Relaxed structures from a DFT study of AlMe2Cl adsorbed on Ge(110), with one H on each top Ge atom

They can include metastable forms and reference structures, such as a clean host or a free molecule. Learned potentials proposed many of the starting structures, and made any amorphous part.

A slab (AlC2ClGe60H30), relaxed in r2SCAN+rVV10 with the first 24 atoms held:
94
Lattice="11.9997 0 0 0 11.3135 0 0 0 31" pbc="T T F"
H 2 0.518 5
H 6 0.518 5
H 10 0.518 5
H 0 3.724 5
H 4 3.724 5
H 8 3.724 5
H 2 6.175 5
H 6 6.175 5
H 10 6.175 5
H 0 9.381 5
H 4 9.381 5
H 8 9.381 5
Ge 2 1.414 6.253
Ge 6 1.414 6.253
Ge 10 1.414 6.253
Ge 0 2.828 6.253
Ge 4 2.828 6.253
Ge 8 2.828 6.253
Ge 2 7.071 6.253
Ge 6 7.071 6.253
Ge 10 7.071 6.253
Ge 0 8.485 6.253
Ge 4 8.485 6.253
Ge 8 8.485 6.253
Ge 6 -0.001 8.231
Ge 0.001 4.245 8.23
Ge 4 4.243 8.235
Ge 8 4.244 8.232
Ge 2.001 5.657 8.235
Ge 6 5.657 8.234
Ge 10 5.656 8.232
Ge 0.001 9.899 8.232
Ge 4.001 9.899 8.233
Ge 7.999 9.899 8.234
Ge 2.001 11.311 8.233
Ge 10 11.312 8.234
Ge 2.002 1.418 10.223
Ge 6 1.416 10.22
Ge 9.999 1.416 10.224
Ge 0.001 2.831 10.22
Ge 4.001 2.833 10.232
Ge 7.999 2.831 10.223
Ge 2.004 7.066 10.233
Ge 5.998 7.066 10.23
Ge 9.999 7.071 10.223
Ge 0.003 8.482 10.22
Ge 4 8.486 10.225
Ge 7.998 8.484 10.227
Ge 6.004 0.008 12.212
Ge 9.999 0.002 12.216
Ge 3.999 4.227 12.242
Ge 8 4.242 12.218
Ge 0.003 4.251 12.206
Ge 2.007 5.662 12.238
Ge 5.997 5.651 12.227
Ge 9.997 5.658 12.215
Ge 4.01 9.9 12.219
Ge 7.999 9.9 12.219
Ge 11.993 9.895 12.21
Ge 1.999 11.299 12.209
Ge 6.021 1.407 14.203
Ge 9.996 1.428 14.193
Ge 1.992 1.469 14.153
Ge 4.029 2.802 14.238
Ge 8 2.816 14.191
Ge 11.976 2.835 14.186
Ge 2.001 7.105 14.209
Ge 6.001 7.086 14.196
Ge 9.997 7.085 14.187
Ge 4.01 8.482 14.197
Ge 7.999 8.471 14.193
Ge 11.99 8.475 14.184
H 1.936 0.492 15.409
H 6.064 0.482 15.425
H 10.01 0.534 15.447
H 8.004 3.711 15.444
H 11.988 3.753 15.418
H 5.999 6.193 15.45
H 10.003 6.189 15.44
H 4.035 9.399 15.434
H 8.004 9.366 15.445
H 11.959 9.399 15.412
H 4 3.713 15.473
H 1.997 6.212 15.464
H 2.143 9.284 16.959
Al 2.029 0.518 17.406
H 11.771 1.764 17.358
Cl 4.09 1.077 17.539
H 1.103 2.923 17.487
H 0.607 9.709 17.723
C 1.675 9.938 17.698
C 0.756 1.936 17.802
H 2.094 9.661 18.672
H 0.608 1.983 18.886

A slab (AlC2ClGe60H30), relaxed in r2SCAN+rVV10 with the first 24 atoms held:
94
Lattice="11.9997 0 0 0 11.3135 0 0 0 31" pbc="T T F"
H 2 0.518 5
H 6 0.518 5
H 10 0.518 5
H 0 3.724 5
H 4 3.724 5
H 8 3.724 5
H 2 6.175 5
H 6 6.175 5
H 10 6.175 5
H 0 9.381 5
H 4 9.381 5
H 8 9.381 5
Ge 2 1.414 6.253
Ge 6 1.414 6.253
Ge 10 1.414 6.253
Ge 0 2.828 6.253
Ge 4 2.828 6.253
Ge 8 2.828 6.253
Ge 2 7.071 6.253
Ge 6 7.071 6.253
Ge 10 7.071 6.253
Ge 0 8.485 6.253
Ge 4 8.485 6.253
Ge 8 8.485 6.253
Ge 2 -0.001 8.232
Ge 6 0 8.234
Ge 9.999 0 8.235
Ge -0.001 4.242 8.232
Ge 4.001 4.242 8.234
Ge 7.999 4.242 8.232
Ge 2 5.655 8.234
Ge 6 5.656 8.231
Ge 9.999 5.654 8.233
Ge -0.001 9.902 8.23
Ge 4 9.901 8.232
Ge 8 9.9 8.235
Ge 2.001 1.414 10.223
Ge 6.002 1.409 10.231
Ge 9.996 1.409 10.233
Ge 4.002 2.828 10.227
Ge 8 2.829 10.225
Ge 11.997 2.825 10.22
Ge 2.001 7.073 10.224
Ge 6 7.072 10.219
Ge 9.998 7.074 10.223
Ge 0 8.488 10.219
Ge 4.001 8.488 10.223
Ge 7.999 8.489 10.232
Ge 2.003 0.001 12.215
Ge 9.993 0.005 12.238
Ge 0.007 4.239 12.21
Ge 4.002 4.243 12.219
Ge 7.99 4.243 12.218
Ge 10.001 5.643 12.209
Ge 2.001 5.658 12.216
Ge 5.996 5.665 12.212
Ge 4 9.898 12.218
Ge 8.001 9.883 12.243
Ge 11.997 9.908 12.206
Ge 6.003 11.308 12.227
Ge 2.002 1.428 14.187
Ge 5.999 1.429 14.196
Ge 9.999 1.449 14.209
Ge 0.01 2.819 14.184
Ge 4 2.814 14.192
Ge 7.99 2.825 14.197
Ge 2.005 7.084 14.192
Ge 5.979 7.064 14.203
Ge 10.009 7.126 14.153
Ge 0.025 8.492 14.186
Ge 4 8.473 14.191
Ge 7.971 8.458 14.238
H 1.997 0.533 15.44
H 0.042 3.742 15.412
H 3.996 3.71 15.445
H 7.963 3.743 15.433
H 5.936 6.139 15.425
H 10.067 6.147 15.407
H 1.989 6.191 15.447
H 0.013 9.41 15.418
H 3.997 9.368 15.444
H 6 0.537 15.45
H 10.002 0.557 15.464
H 8 9.37 15.473
H 9.852 3.626 16.961
Al 9.976 6.173 17.405
H 0.232 7.422 17.35
Cl 7.914 6.729 17.535
H 10.899 8.578 17.484
H 11.394 4.044 17.717
C 10.328 4.278 17.697
C 11.248 7.592 17.797
H 9.911 4.004 18.673
H 11.4 7.638 18.881

A slab (AlC2ClGe60H30), relaxed in r2SCAN+rVV10 with the first 24 atoms held:
94
Lattice="11.9997 0 0 0 11.3135 0 0 0 31" pbc="T T F"
H 2 0.518 5
H 6 0.518 5
H 10 0.518 5
H 0 3.724 5
H 4 3.724 5
H 8 3.724 5
H 2 6.175 5
H 6 6.175 5
H 10 6.175 5
H 0 9.381 5
H 4 9.381 5
H 8 9.381 5
Ge 2 1.414 6.253
Ge 6 1.414 6.253
Ge 10 1.414 6.253
Ge 0 2.828 6.253
Ge 4 2.828 6.253
Ge 8 2.828 6.253
Ge 2 7.071 6.253
Ge 6 7.071 6.253
Ge 10 7.071 6.253
Ge 0 8.485 6.253
Ge 4 8.485 6.253
Ge 8 8.485 6.253
Ge 2 0 8.234
Ge 6 0 8.232
Ge 9.999 0.001 8.232
Ge 0 4.243 8.232
Ge 4 4.244 8.232
Ge 8 4.242 8.237
Ge 2 5.655 8.231
Ge 6.001 5.655 8.233
Ge 9.998 5.655 8.233
Ge 4.001 9.9 8.232
Ge 8 9.901 8.233
Ge 11.999 9.9 8.232
Ge 2 1.416 10.226
Ge 6.001 1.416 10.22
Ge 9.998 1.417 10.222
Ge 4.001 2.832 10.225
Ge 7.999 2.834 10.236
Ge 11.999 2.832 10.226
Ge 1.999 7.069 10.221
Ge 6.001 7.066 10.229
Ge 9.998 7.066 10.228
Ge -0.001 8.482 10.22
Ge 4 8.482 10.221
Ge 8 8.483 10.225
Ge 1.999 0.002 12.219
Ge 5.989 0.009 12.214
Ge 10.01 0.009 12.217
Ge 0 4.244 12.221
Ge 3.999 4.245 12.22
Ge 1.999 5.657 12.214
Ge 6.005 5.654 12.226
Ge 9.994 5.652 12.224
Ge 0.001 9.898 12.208
Ge 3.998 9.899 12.208
Ge 8 9.923 12.205
Ge 7.999 4.222 12.255
Ge 8.002 8.443 14.149
Ge 1.999 1.432 14.191
Ge 5.98 1.413 14.199
Ge 10.014 1.414 14.203
Ge 3.998 2.815 14.188
Ge 7.997 2.775 14.231
Ge 11.999 2.814 14.191
Ge 2 7.082 14.187
Ge 5.978 7.087 14.206
Ge 10.023 7.085 14.203
Ge 0.014 8.481 14.188
Ge 3.986 8.482 14.188
H 2 0.535 15.443
H 5.926 0.487 15.422
H 10.063 0.49 15.429
H 0.001 3.713 15.441
H 3.997 3.712 15.44
H 2 6.191 15.442
H 6 6.183 15.45
H 9.998 6.182 15.448
H 0.033 9.391 15.427
H 3.968 9.391 15.43
H 8.01 9.405 15.413
H 7.996 3.678 15.477
H 5.522 9.022 17.187
H 10.59 9.344 17.272
Al 8.033 9.523 17.429
Cl 7.942 0.347 17.511
H 9.888 7.728 17.451
H 6.402 7.537 17.576
C 6.35 8.611 17.77
C 9.796 8.773 17.759
H 6.081 8.733 18.825
H 9.999 8.805 18.835

A slab (AlC2ClGe60H30), relaxed in r2SCAN+rVV10 with the first 24 atoms held:
94
Lattice="11.9997 0 0 0 11.3135 0 0 0 31" pbc="T T F"
H 2 0.518 5
H 6 0.518 5
H 10 0.518 5
H 0 3.724 5
H 4 3.724 5
H 8 3.724 5
H 2 6.175 5
H 6 6.175 5
H 10 6.175 5
H 0 9.381 5
H 4 9.381 5
H 8 9.381 5
Ge 2 1.414 6.253
Ge 6 1.414 6.253
Ge 10 1.414 6.253
Ge 0 2.828 6.253
Ge 4 2.828 6.253
Ge 8 2.828 6.253
Ge 2 7.071 6.253
Ge 6 7.071 6.253
Ge 10 7.071 6.253
Ge 0 8.485 6.253
Ge 4 8.485 6.253
Ge 8 8.485 6.253
Ge 0 4.245 8.232
Ge 4 4.243 8.233
Ge 8 4.244 8.233
Ge 2.001 5.657 8.231
Ge 6 5.657 8.234
Ge 10 5.657 8.232
Ge 0 9.899 8.236
Ge 4 9.9 8.233
Ge 8 9.899 8.233
Ge 1.999 11.311 8.232
Ge 6 11.311 8.232
Ge 10 11.311 8.232
Ge 2 1.41 10.225
Ge 5.999 1.412 10.223
Ge 10 1.411 10.225
Ge 0.001 2.825 10.221
Ge 4 2.826 10.222
Ge 7.999 2.826 10.222
Ge 2 7.072 10.221
Ge 5.999 7.071 10.227
Ge 10.001 7.073 10.222
Ge 0.001 8.489 10.233
Ge 3.999 8.489 10.227
Ge 8 8.488 10.227
Ge 1.997 0.009 12.227
Ge 5.998 0.003 12.219
Ge 10.005 0.001 12.221
Ge 4.002 4.232 12.218
Ge 7.997 4.24 12.213
Ge 0.003 4.255 12.207
Ge 2.011 5.658 12.211
Ge 5.997 5.655 12.219
Ge 9.993 5.657 12.212
Ge 0.004 9.893 12.239
Ge 3.997 9.904 12.221
Ge 7.998 9.905 12.219
Ge 2.027 1.422 14.223
Ge 5.997 1.428 14.194
Ge 9.98 1.427 14.203
Ge 0.007 2.779 14.155
Ge 4.01 2.827 14.208
Ge 7.989 2.821 14.193
Ge 2.012 7.073 14.189
Ge 5.997 7.086 14.191
Ge 9.985 7.08 14.185
Ge 0.001 8.447 14.211
Ge 3.999 8.472 14.19
Ge 7.994 8.473 14.188
H 1.998 0.495 15.444
H 6.006 0.531 15.445
H 9.995 0.513 15.439
H 4.028 3.74 15.442
H 7.983 3.728 15.436
H 0.002 3.762 15.404
H 2.046 6.149 15.417
H 6 6.193 15.445
H 9.944 6.16 15.42
H 3.996 9.364 15.445
H 8.001 9.365 15.443
H 0 9.338 15.467
H 11.826 6.329 16.783
H 9.627 3.152 17.245
Al 0.1 3.832 17.422
H 10.629 1.721 17.526
Cl 1.965 2.8 17.616
C 0.19 5.768 17.647
C 10.505 2.776 17.778
H 1.208 6.104 17.853
H 11.562 6.061 18.496
H 10.266 2.824 18.847
